Relaxed structures from a DFT study of Sn at the Σ9 (221)[1-10] symmetric tilt grain boundary in bcc Mo

They can include metastable forms and reference structures, such as a clean host or a free molecule. Learned potentials proposed many of the starting structures, and made any amorphous part.

A periodic cell (Mo143Sn), relaxed in r2SCAN with the first 21 atoms held:
144
Lattice="6.6838 6.6838 0 -6.6838 6.6838 0 0 0 25.7116" pbc="T T T"
Mo -2.228 5.874 0.525
Mo 2.228 5.874 0.525
Mo 0 12.558 0.525
Mo 0 4.36 0.55
Mo -2.228 11.044 0.55
Mo 2.228 11.044 0.55
Mo -2.228 2.847 0.97
Mo 2.228 2.847 0.97
Mo 0 9.531 0.97
Mo 0 1.44 1.784
Mo -2.228 8.124 1.784
Mo 2.228 8.124 1.784
Mo -2.228 5.255 23.908
Mo 2.228 5.255 23.908
Mo 0 11.939 23.908
Mo -4.456 6.87 24.622
Mo 0 6.87 24.622
Mo 4.456 6.87 24.622
Mo 0 1.664 24.924
Mo -2.228 8.348 24.924
Mo 2.228 8.348 24.924
Mo -4.456 6.614 2.274
Mo 0.001 6.613 2.278
Mo 4.456 6.614 2.275
Mo -2.229 5.049 2.836
Mo 2.229 5.05 2.836
Mo -0.001 11.733 2.837
Mo 0.001 3.602 3.247
Mo -2.228 10.285 3.247
Mo 2.228 10.286 3.248
Mo -4.456 8.805 3.802
Mo 0 8.806 3.802
Mo 4.456 8.806 3.802
Mo -0.001 0.652 4.364
Mo -2.229 7.335 4.364
Mo 2.228 7.336 4.364
Mo -4.456 5.835 4.873
Mo 0 5.834 4.87
Mo 4.456 5.835 4.872
Mo -2.229 4.342 5.386
Mo 2.228 4.343 5.386
Mo -0.001 11.028 5.387
Mo 0 2.86 5.913
Mo -2.228 9.545 5.913
Mo 2.227 9.545 5.913
Mo -4.456 8.062 6.436
Mo -0.001 8.062 6.433
Mo 4.455 8.062 6.437
Mo -2.228 6.572 6.968
Mo 2.227 6.572 6.968
Mo 0 13.255 6.969
Mo -4.457 5.089 7.492
Mo 0.001 5.088 7.491
Mo 4.458 5.089 7.493
Mo -2.23 3.596 8.005
Mo 2.229 3.595 8.006
Mo 0 10.283 8.006
Mo 0 2.12 8.526
Mo -2.226 8.808 8.528
Mo 2.226 8.808 8.529
Mo -4.456 7.307 9.07
Mo 0 7.311 9.07
Mo 4.456 7.307 9.07
Mo -2.232 5.827 9.578
Mo 2.232 5.827 9.578
Mo 0 12.516 9.585
Mo -0.001 4.348 10.123
Mo -2.231 11.041 10.149
Mo 2.231 11.04 10.15
Mo -2.224 2.868 10.633
Mo 2.223 2.868 10.634
Mo -0.001 9.563 10.64
Mo 0 1.44 11.04
Mo -2.237 8.128 11.044
Mo 2.238 8.128 11.044
Mo 0 6.547 11.695
Mo -4.445 6.501 11.753
Mo 4.446 6.503 11.752
Mo -2.202 5.046 12.051
Mo 2.202 5.047 12.051
Mo 0.001 11.726 12.071
Mo 0 9.046 13.343
Mo 0 0.803 13.374
Mo -2.224 2.311 13.388
Mo 2.223 2.308 13.387
Mo -2.243 7.514 13.378
Mo 2.244 7.51 13.379
Mo -2.233 10.54 13.786
Mo 2.227 10.538 13.791
Mo -0.002 3.812 13.858
Mo -2.32 5.189 14.636
Mo 2.318 5.186 14.638
Mo -0.002 11.92 14.652
Sn 0 6.719 14.96
Mo -4.471 6.742 15.154
Mo 4.471 6.742 15.155
Mo -0.001 1.62 15.692
Mo -2.266 8.319 15.724
Mo 2.265 8.319 15.723
Mo -2.245 3.057 16.124
Mo 2.244 3.057 16.124
Mo -0.001 9.744 16.102
Mo -4.474 4.545 16.677
Mo -0.001 4.516 16.677
Mo 4.471 4.544 16.679
Mo -2.213 6.022 17.224
Mo 2.21 6.023 17.225
Mo -0.002 12.699 17.233
Mo -4.467 7.522 17.743
Mo 4.466 7.522 17.744
Mo -0.001 7.536 17.753
Mo -0.001 2.333 18.249
Mo -2.232 9.021 18.264
Mo 2.228 9.02 18.264
Mo -2.233 3.814 18.784
Mo 2.23 3.813 18.784
Mo 0 10.501 18.789
Mo -4.451 5.303 19.297
Mo -0.001 5.297 19.308
Mo 4.447 5.303 19.298
Mo -0.001 0.102 19.846
Mo -2.232 6.791 19.838
Mo 2.23 6.791 19.839
Mo -4.461 8.277 20.358
Mo -0.001 8.275 20.359
Mo 4.461 8.278 20.358
Mo -0.002 3.088 20.876
Mo -2.228 9.769 20.877
Mo 2.226 9.769 20.877
Mo -2.23 4.563 21.393
Mo 2.227 4.564 21.393
Mo -0.002 11.244 21.39
Mo -4.454 6.062 21.944
Mo 0 6.066 21.937
Mo 4.453 6.061 21.944
Mo -2.228 7.543 22.445
Mo 2.226 7.543 22.446
Mo -0.001 0.858 22.451
Mo -2.229 2.339 23.017
Mo 2.228 2.339 23.017
Mo -0.001 9.025 23.027
Mo -0.001 3.825 23.497
Mo -2.229 10.509 23.496
Mo 2.226 10.51 23.496

A periodic cell (Mo143Sn), relaxed in r2SCAN with the first 21 atoms held:
144
Lattice="6.6838 6.6838 0 -6.6838 6.6838 0 0 0 25.7116" pbc="T T T"
Mo -2.228 5.874 0.525
Mo 2.228 5.874 0.525
Mo 0 12.558 0.525
Mo 0 4.36 0.55
Mo -2.228 11.044 0.55
Mo 2.228 11.044 0.55
Mo -2.228 2.847 0.97
Mo 2.228 2.847 0.97
Mo 0 9.531 0.97
Mo 0 1.44 1.784
Mo -2.228 8.124 1.784
Mo 2.228 8.124 1.784
Mo -2.228 5.255 23.908
Mo 2.228 5.255 23.908
Mo 0 11.939 23.908
Mo -4.456 6.87 24.622
Mo 0 6.87 24.622
Mo 4.456 6.87 24.622
Mo 0 1.664 24.924
Mo -2.228 8.348 24.924
Mo 2.228 8.348 24.924
Mo -4.455 6.611 2.273
Mo 0.001 6.61 2.273
Mo 4.456 6.609 2.274
Mo -2.228 5.046 2.834
Mo 2.228 5.045 2.833
Mo 0.002 11.73 2.834
Mo 0 3.599 3.246
Mo -2.226 10.282 3.245
Mo 2.228 10.283 3.245
Mo -4.455 8.802 3.799
Mo -0.001 8.801 3.796
Mo 4.459 8.8 3.796
Mo 0.002 0.647 4.36
Mo -2.229 7.331 4.359
Mo 2.228 7.331 4.359
Mo -4.455 5.831 4.866
Mo 0 5.827 4.865
Mo 4.457 5.827 4.866
Mo -2.228 4.339 5.38
Mo 2.229 4.335 5.381
Mo 0 11.023 5.38
Mo -0.001 2.852 5.909
Mo -2.226 9.535 5.909
Mo 2.229 9.539 5.9
Mo -4.456 8.056 6.431
Mo -0.005 8.052 6.427
Mo 4.461 8.052 6.427
Mo -2.228 6.559 6.962
Mo 2.229 6.556 6.957
Mo 0.002 13.244 6.962
Mo -4.454 5.085 7.491
Mo 0.001 5.077 7.485
Mo 4.458 5.077 7.485
Mo -2.227 3.587 8.002
Mo 2.229 3.583 8.003
Mo 0.002 10.27 8.003
Mo 0.003 2.107 8.526
Mo -2.229 8.792 8.526
Mo 2.229 8.808 8.478
Mo -4.455 7.288 9.065
Mo -0.008 7.288 9.053
Mo 4.468 7.288 9.053
Mo -2.227 5.817 9.584
Mo 2.228 5.817 9.561
Mo 0.001 12.501 9.584
Mo -0.004 4.335 10.131
Mo -2.222 11.02 10.131
Mo 2.229 11.032 10.158
Mo 2.23 2.842 10.623
Mo -2.225 2.853 10.622
Mo -0.002 9.538 10.623
Mo 2.231 8.118 10.88
Mo 0.007 1.426 11.044
Mo -2.23 8.108 11.044
Mo -0.007 6.484 11.741
Mo 4.465 6.484 11.739
Mo -4.455 6.49 11.764
Mo -2.206 5.032 12.074
Mo 2.229 4.979 12.057
Mo -0.019 11.717 12.073
Sn 2.229 7.461 13.342
Mo -0.004 0.814 13.382
Mo 2.229 2.316 13.399
Mo -2.162 2.386 13.427
Mo -2.222 7.499 13.383
Mo -0.064 9.07 13.428
Mo -0.032 3.838 13.84
Mo -2.198 10.523 13.838
Mo 2.228 10.541 13.874
Mo 2.227 5.159 14.69
Mo -2.245 5.262 14.665
Mo 0.014 11.947 14.665
Mo -4.456 6.76 15.148
Mo 0.018 6.754 15.138
Mo 4.438 6.754 15.139
Mo 0.004 1.632 15.708
Mo -2.234 8.315 15.709
Mo 2.226 8.342 15.78
Mo -2.225 3.086 16.125
Mo 2.227 3.063 16.14
Mo -0.005 9.771 16.126
Mo -4.457 4.566 16.683
Mo -0.014 4.56 16.682
Mo 4.467 4.561 16.682
Mo -2.221 6.038 17.235
Mo -0.01 12.722 17.235
Mo 2.226 6.033 17.256
Mo -0.003 7.531 17.746
Mo 4.456 7.531 17.746
Mo -4.457 7.524 17.752
Mo 0 2.344 18.258
Mo -2.23 9.028 18.258
Mo 2.227 9.031 18.281
Mo -2.23 3.826 18.793
Mo 2.227 3.824 18.788
Mo 0 10.511 18.794
Mo -4.457 5.313 19.305
Mo -0.003 5.309 19.313
Mo 4.456 5.31 19.312
Mo -0.004 0.118 19.847
Mo -2.226 6.802 19.847
Mo 2.227 6.798 19.845
Mo -4.456 8.285 20.368
Mo -0.002 8.285 20.365
Mo 4.457 8.285 20.365
Mo -0.001 3.095 20.884
Mo -2.229 9.778 20.883
Mo 2.227 9.78 20.89
Mo -2.23 4.572 21.398
Mo 2.227 4.57 21.398
Mo 0.001 11.255 21.397
Mo -4.457 6.074 21.944
Mo 0 6.07 21.947
Mo 4.454 6.07 21.947
Mo -0.001 0.864 22.454
Mo -2.229 7.548 22.455
Mo 2.227 7.548 22.453
Mo -2.227 2.343 23.025
Mo 2.227 2.346 23.023
Mo -0.002 9.027 23.026
Mo -0.002 3.829 23.501
Mo -2.229 10.513 23.501
Mo 2.227 10.512 23.5

A slab (Mo143Sn), relaxed in r2SCAN with the first 21 atoms held:
144
Lattice="6.6838 6.6838 0 -6.6838 6.6838 0 0 0 37.46" pbc="T T F"
Mo -2.228 5.254 17.166
Mo 2.228 5.254 17.166
Mo 0 11.938 17.166
Mo -4.456 6.879 17.912
Mo 0 6.879 17.912
Mo 4.456 6.879 17.912
Mo 0 1.674 18.195
Mo -2.228 8.359 18.195
Mo 2.228 8.358 18.195
Mo 0 4.345 19.529
Mo -2.228 5.859 19.489
Mo 2.228 5.86 19.489
Mo -2.228 11.029 19.529
Mo 2.228 11.029 19.529
Mo 0 12.543 19.489
Mo -2.228 2.831 19.951
Mo 2.228 2.831 19.951
Mo 0 9.515 19.951
Mo 0 1.417 20.765
Mo -2.228 8.102 20.765
Mo 2.228 8.101 20.765
Mo 0 0.93 6.494
Mo -2.228 7.614 6.494
Mo 2.228 7.614 6.494
Mo -2.228 2.351 6.952
Mo 2.228 2.351 6.952
Mo 0 9.035 6.952
Mo 0 3.866 7.424
Mo -2.228 10.549 7.424
Mo 2.228 10.549 7.424
Mo -2.228 5.332 7.859
Mo 2.228 5.332 7.859
Mo 0 12.016 7.859
Mo -4.456 6.793 8.299
Mo 0 6.793 8.299
Mo 4.456 6.793 8.299
Mo 0 1.589 8.869
Mo -2.228 8.273 8.869
Mo 2.228 8.273 8.869
Mo -2.228 3.067 9.406
Mo 2.228 3.067 9.406
Mo 0 9.751 9.406
Mo -4.456 4.558 9.911
Mo 0 4.557 9.911
Mo 4.456 4.558 9.911
Mo -2.228 6.05 10.45
Mo 2.228 6.05 10.45
Mo 0 12.734 10.45
Mo -4.456 7.54 10.977
Mo 0 7.54 10.977
Mo 4.456 7.54 10.977
Mo 0 2.345 11.538
Mo -2.228 9.029 11.538
Mo 2.228 9.029 11.538
Mo -2.228 3.834 12.051
Mo 2.228 3.834 12.051
Mo 0 10.517 12.051
Mo -4.456 5.327 12.56
Mo 0 5.327 12.56
Mo 4.456 5.327 12.56
Mo 0 0.124 13.098
Mo -2.228 6.808 13.098
Mo 2.228 6.808 13.098
Mo -4.456 8.285 13.627
Mo 0 8.285 13.627
Mo 4.456 8.284 13.627
Mo 0 3.095 14.129
Mo -2.228 9.778 14.129
Mo 2.228 9.778 14.129
Mo -2.228 4.568 14.645
Mo 2.228 4.569 14.645
Mo 0 11.253 14.645
Mo -4.456 6.06 15.197
Mo 0 6.059 15.197
Mo 4.456 6.06 15.197
Mo 0 0.859 15.713
Mo -2.228 7.542 15.712
Mo 2.228 7.542 15.712
Mo -2.228 2.339 16.265
Mo 2.228 2.339 16.265
Mo 0 9.023 16.265
Mo 0 3.828 16.749
Mo -2.227 10.512 16.749
Mo 2.228 10.511 16.749
Mo -4.453 6.589 21.263
Mo 0 6.589 21.265
Mo 4.453 6.589 21.263
Mo -2.23 5.024 21.814
Mo 2.23 5.024 21.813
Mo 0 11.709 21.814
Mo 0 3.576 22.232
Mo -2.224 10.258 22.229
Mo 2.225 10.258 22.228
Mo -4.456 8.778 22.792
Mo 0 8.777 22.793
Mo 4.456 8.778 22.792
Mo 0 0.631 23.335
Mo -2.227 7.312 23.346
Mo 2.228 7.312 23.346
Mo 0 5.807 23.841
Mo -4.458 5.812 23.85
Mo 4.459 5.812 23.851
Mo -2.232 4.324 24.36
Mo 2.233 4.324 24.36
Mo 0 11.008 24.37
Mo 0 2.838 24.901
Mo -2.228 9.53 24.894
Mo 2.229 9.53 24.894
Mo -4.46 8.036 25.411
Mo 0 8.043 25.415
Mo 4.461 8.036 25.411
Mo -2.225 6.547 25.927
Mo 2.226 6.547 25.927
Mo 0 13.23 25.953
Mo 0 5.045 26.476
Mo -4.458 5.055 26.499
Mo 4.459 5.055 26.499
Mo -2.238 3.566 27.022
Mo 2.239 3.566 27.022
Mo 0 10.248 27.011
Mo -2.232 8.766 27.537
Mo 2.233 8.766 27.537
Mo 0 2.073 27.562
Mo 0 7.252 28.04
Mo -4.438 7.278 28.052
Mo 4.438 7.278 28.052
Mo 0 12.508 28.549
Mo -2.222 5.792 28.576
Mo 2.223 5.792 28.576
Mo 0 4.287 29.15
Mo -2.191 11.016 29.186
Mo 2.192 11.016 29.186
Mo -2.237 2.858 29.598
Mo 2.238 2.858 29.598
Mo 0 9.489 29.584
Mo -2.223 8.091 30.044
Mo 2.224 8.091 30.044
Mo 0 1.341 30.054
Mo 0 6.534 30.492
Mo -4.331 6.604 30.498
Mo 4.331 6.604 30.498
Mo -2.205 5.127 30.96
Mo 2.205 5.127 30.96
Sn 0 11.803 31.326

A slab (Mo143Sn), relaxed in r2SCAN with the first 21 atoms held:
144
Lattice="6.6838 6.6838 0 -6.6838 6.6838 0 0 0 37.46" pbc="T T F"
Mo -2.228 5.254 17.166
Mo 2.228 5.254 17.166
Mo 0 11.938 17.166
Mo -4.456 6.879 17.912
Mo 0 6.879 17.912
Mo 4.456 6.879 17.912
Mo 0 1.674 18.195
Mo -2.228 8.359 18.195
Mo 2.228 8.358 18.195
Mo 0 4.345 19.529
Mo -2.228 5.859 19.489
Mo 2.228 5.86 19.489
Mo -2.228 11.029 19.529
Mo 2.228 11.029 19.529
Mo 0 12.543 19.489
Mo -2.228 2.831 19.951
Mo 2.228 2.831 19.951
Mo 0 9.515 19.951
Mo 0 1.417 20.765
Mo -2.228 8.102 20.765
Mo 2.228 8.101 20.765
Mo 0 0.931 6.495
Mo -2.228 7.615 6.495
Mo 2.228 7.615 6.495
Mo -2.228 2.352 6.953
Mo 2.228 2.352 6.953
Mo 0 9.036 6.953
Mo 0 3.866 7.425
Mo -2.228 10.55 7.425
Mo 2.228 10.55 7.425
Mo -2.228 5.332 7.86
Mo 2.228 5.332 7.86
Mo 0 12.016 7.86
Mo -4.456 6.793 8.3
Mo 0 6.793 8.3
Mo 4.456 6.794 8.3
Mo 0 1.59 8.87
Mo -2.228 8.274 8.87
Mo 2.228 8.273 8.87
Mo -2.228 3.067 9.408
Mo 2.228 3.067 9.408
Mo 0 9.751 9.408
Mo -4.456 4.558 9.912
Mo 0 4.558 9.912
Mo 4.456 4.558 9.912
Mo -2.228 6.051 10.451
Mo 2.228 6.051 10.451
Mo 0 12.735 10.451
Mo -4.456 7.54 10.979
Mo 0 7.54 10.979
Mo 4.456 7.54 10.979
Mo 0 2.345 11.539
Mo -2.228 9.029 11.539
Mo 2.228 9.029 11.539
Mo -2.228 3.834 12.052
Mo 2.228 3.834 12.052
Mo 0 10.518 12.052
Mo -4.456 5.327 12.561
Mo 0 5.327 12.561
Mo 4.456 5.327 12.561
Mo 0 0.124 13.1
Mo -2.228 6.808 13.1
Mo 2.228 6.807 13.1
Mo -4.456 8.285 13.628
Mo 0 8.285 13.628
Mo 4.456 8.285 13.628
Mo 0 3.094 14.13
Mo -2.228 9.778 14.13
Mo 2.228 9.778 14.13
Mo -2.228 4.568 14.646
Mo 2.228 4.568 14.646
Mo 0 11.252 14.646
Mo -4.456 6.06 15.197
Mo 0 6.059 15.197
Mo 4.456 6.059 15.197
Mo 0 0.858 15.712
Mo -2.228 7.542 15.712
Mo 2.228 7.542 15.713
Mo -2.228 2.338 16.265
Mo 2.228 2.338 16.267
Mo 0 9.022 16.265
Mo 0 3.828 16.75
Mo -2.228 10.512 16.75
Mo 2.228 10.511 16.751
Mo -4.455 6.588 21.273
Mo -0.001 6.591 21.272
Mo 4.458 6.591 21.272
Mo -2.23 5.024 21.811
Mo 2.229 5.027 21.809
Mo 0.004 11.708 21.811
Mo 0 3.574 22.234
Mo -2.226 10.258 22.234
Mo 2.229 10.257 22.234
Mo -4.455 8.781 22.783
Mo 0 8.777 22.795
Mo 4.457 8.777 22.795
Mo 2.229 7.313 23.349
Mo 0.004 0.63 23.357
Mo -2.23 7.313 23.357
Mo -0.001 5.807 23.842
Mo 4.459 5.807 23.842
Mo -4.455 5.812 23.854
Mo -2.227 4.322 24.364
Mo 2.229 4.322 24.365
Mo 0.001 11.006 24.364
Mo 0.003 2.842 24.9
Mo -2.229 9.526 24.9
Mo 2.229 9.532 24.905
Mo -4.455 8.035 25.43
Mo 0.008 8.041 25.415
Mo 4.45 8.041 25.415
Mo -2.22 6.544 25.93
Mo 2.229 6.537 25.923
Mo -0.005 13.228 25.93
Mo -4.454 5.062 26.483
Mo -0.008 5.056 26.49
Mo 4.467 5.056 26.49
Mo -2.23 3.569 27.017
Mo 2.229 3.562 27.024
Mo 0.005 10.253 27.017
Mo -0.013 2.076 27.542
Mo -2.212 8.76 27.542
Mo 2.23 8.77 27.549
Mo -4.454 7.287 28.018
Mo 0.021 7.265 28.054
Mo 4.438 7.264 28.054
Mo -2.259 5.806 28.611
Mo 2.23 5.772 28.577
Mo 0.035 12.49 28.61
Mo -0.001 4.295 29.161
Mo -2.223 10.979 29.161
Mo 2.23 10.996 29.185
Mo 2.23 2.812 29.604
Mo -2.245 2.856 29.611
Mo 0.021 9.54 29.611
Mo -0.067 1.393 30.011
Mo -2.157 8.077 30.011
Mo 2.23 8.078 30.064
Mo 0.045 6.532 30.513
Mo 4.414 6.532 30.513
Mo -2.099 5.104 30.965
Mo 2.23 5.115 30.962
Sn -4.454 6.715 31
Mo -0.125 11.787 30.965

A slab (Mo143Sn), relaxed in r2SCAN with the first 21 atoms held:
144
Lattice="6.6838 6.6838 0 -6.6838 6.6838 0 0 0 37.46" pbc="T T F"
Mo -2.228 5.254 17.166
Mo 2.228 5.254 17.166
Mo 0 11.938 17.166
Mo -4.456 6.879 17.912
Mo 0 6.879 17.912
Mo 4.456 6.879 17.912
Mo 0 1.674 18.195
Mo -2.228 8.359 18.195
Mo 2.228 8.358 18.195
Mo 0 4.345 19.529
Mo -2.228 5.859 19.489
Mo 2.228 5.86 19.489
Mo -2.228 11.029 19.529
Mo 2.228 11.029 19.529
Mo 0 12.543 19.489
Mo -2.228 2.831 19.951
Mo 2.228 2.831 19.951
Mo 0 9.515 19.951
Mo 0 1.417 20.765
Mo -2.228 8.102 20.765
Mo 2.228 8.101 20.765
Mo 0.019 0.928 6.489
Mo -2.247 7.611 6.489
Mo 2.228 7.728 6.532
Sn 2.228 10.736 6.848
Mo -2.144 2.345 6.974
Mo 2.228 2.344 6.954
Mo -0.084 9.029 6.974
Mo 0.033 3.875 7.42
Mo -2.261 10.559 7.42
Mo 2.228 5.338 7.841
Mo -2.147 5.353 7.866
Mo -0.081 12.037 7.866
Mo -4.456 6.749 8.325
Mo 0.015 6.806 8.315
Mo 4.441 6.806 8.315
Mo 0.019 1.586 8.879
Mo -2.247 8.27 8.879
Mo 2.228 8.311 8.871
Mo -2.236 3.078 9.405
Mo 2.228 3.062 9.421
Mo 0.008 9.762 9.405
Mo -4.456 4.566 9.931
Mo 0.018 4.561 9.92
Mo 4.438 4.561 9.92
Mo 2.228 6.064 10.448
Mo -2.217 6.046 10.453
Mo -0.011 12.73 10.453
Mo -4.456 7.539 10.976
Mo -0.001 7.545 10.98
Mo 4.457 7.545 10.98
Mo -0.005 2.346 11.532
Mo -2.222 9.03 11.532
Mo 2.228 9.036 11.543
Mo -2.224 3.835 12.053
Mo 2.228 3.825 12.059
Mo -0.004 10.519 12.053
Mo -4.456 5.32 12.542
Mo 0.008 5.325 12.561
Mo 4.448 5.325 12.561
Mo 0.003 0.124 13.099
Mo -2.231 6.808 13.099
Mo 2.228 6.81 13.095
Mo -4.456 8.28 13.626
Mo -0.002 8.286 13.629
Mo 4.458 8.286 13.629
Mo -0.003 3.094 14.134
Mo -2.225 9.778 14.134
Mo 2.228 9.78 14.127
Mo -2.232 4.572 14.639
Mo 2.228 4.567 14.646
Mo 0.004 11.255 14.639
Mo -4.456 6.065 15.207
Mo 0.001 6.062 15.198
Mo 4.455 6.062 15.198
Mo 0 0.86 15.712
Mo -2.228 7.544 15.712
Mo 2.228 7.544 15.711
Mo -2.229 2.34 16.268
Mo 2.228 2.342 16.27
Mo 0.001 9.024 16.268
Mo -0.002 3.828 16.747
Mo -2.226 10.512 16.747
Mo 2.228 10.513 16.748
Mo -4.456 6.591 21.269
Mo 0 6.59 21.269
Mo 4.456 6.59 21.269
Mo -2.228 5.025 21.813
Mo 2.228 5.025 21.813
Mo 0 11.709 21.813
Mo 0 3.573 22.23
Mo -2.228 10.257 22.23
Mo 2.228 10.258 22.231
Mo -4.456 8.777 22.796
Mo 0 8.778 22.796
Mo 4.456 8.778 22.796
Mo 0 0.628 23.349
Mo -2.228 7.312 23.349
Mo 2.228 7.313 23.349
Mo -4.456 5.81 23.847
Mo 0 5.81 23.847
Mo 4.456 5.81 23.847
Mo -2.228 4.325 24.363
Mo 2.228 4.325 24.362
Mo 0 11.009 24.363
Mo 0 2.848 24.899
Mo -2.228 9.531 24.899
Mo 2.228 9.531 24.899
Mo -4.456 8.041 25.413
Mo 0 8.041 25.413
Mo 4.456 8.041 25.413
Mo -2.228 6.549 25.931
Mo 2.228 6.549 25.931
Mo 0 13.232 25.931
Mo -4.456 5.06 26.486
Mo 0 5.06 26.486
Mo 4.456 5.06 26.486
Mo -2.228 3.569 27.018
Mo 2.228 3.569 27.018
Mo 0 10.253 27.018
Mo 0 2.08 27.55
Mo -2.228 8.764 27.55
Mo 2.228 8.764 27.55
Mo -4.456 7.27 28.061
Mo 0 7.269 28.061
Mo 4.456 7.269 28.061
Mo -2.228 5.794 28.596
Mo 2.228 5.794 28.596
Mo 0 12.477 28.596
Mo 0 4.312 29.167
Mo -2.228 10.996 29.167
Mo 2.228 10.996 29.167
Mo -2.228 2.854 29.606
Mo 2.228 2.855 29.606
Mo 0 9.538 29.606
Mo 0 1.387 30.042
Mo -2.228 8.071 30.042
Mo 2.228 8.071 30.042
Mo -4.456 6.56 30.512
Mo 0 6.56 30.512
Mo 4.456 6.56 30.512
Mo -2.227 5.133 30.968
Mo 2.228 5.133 30.969
Mo 0 11.817 30.969
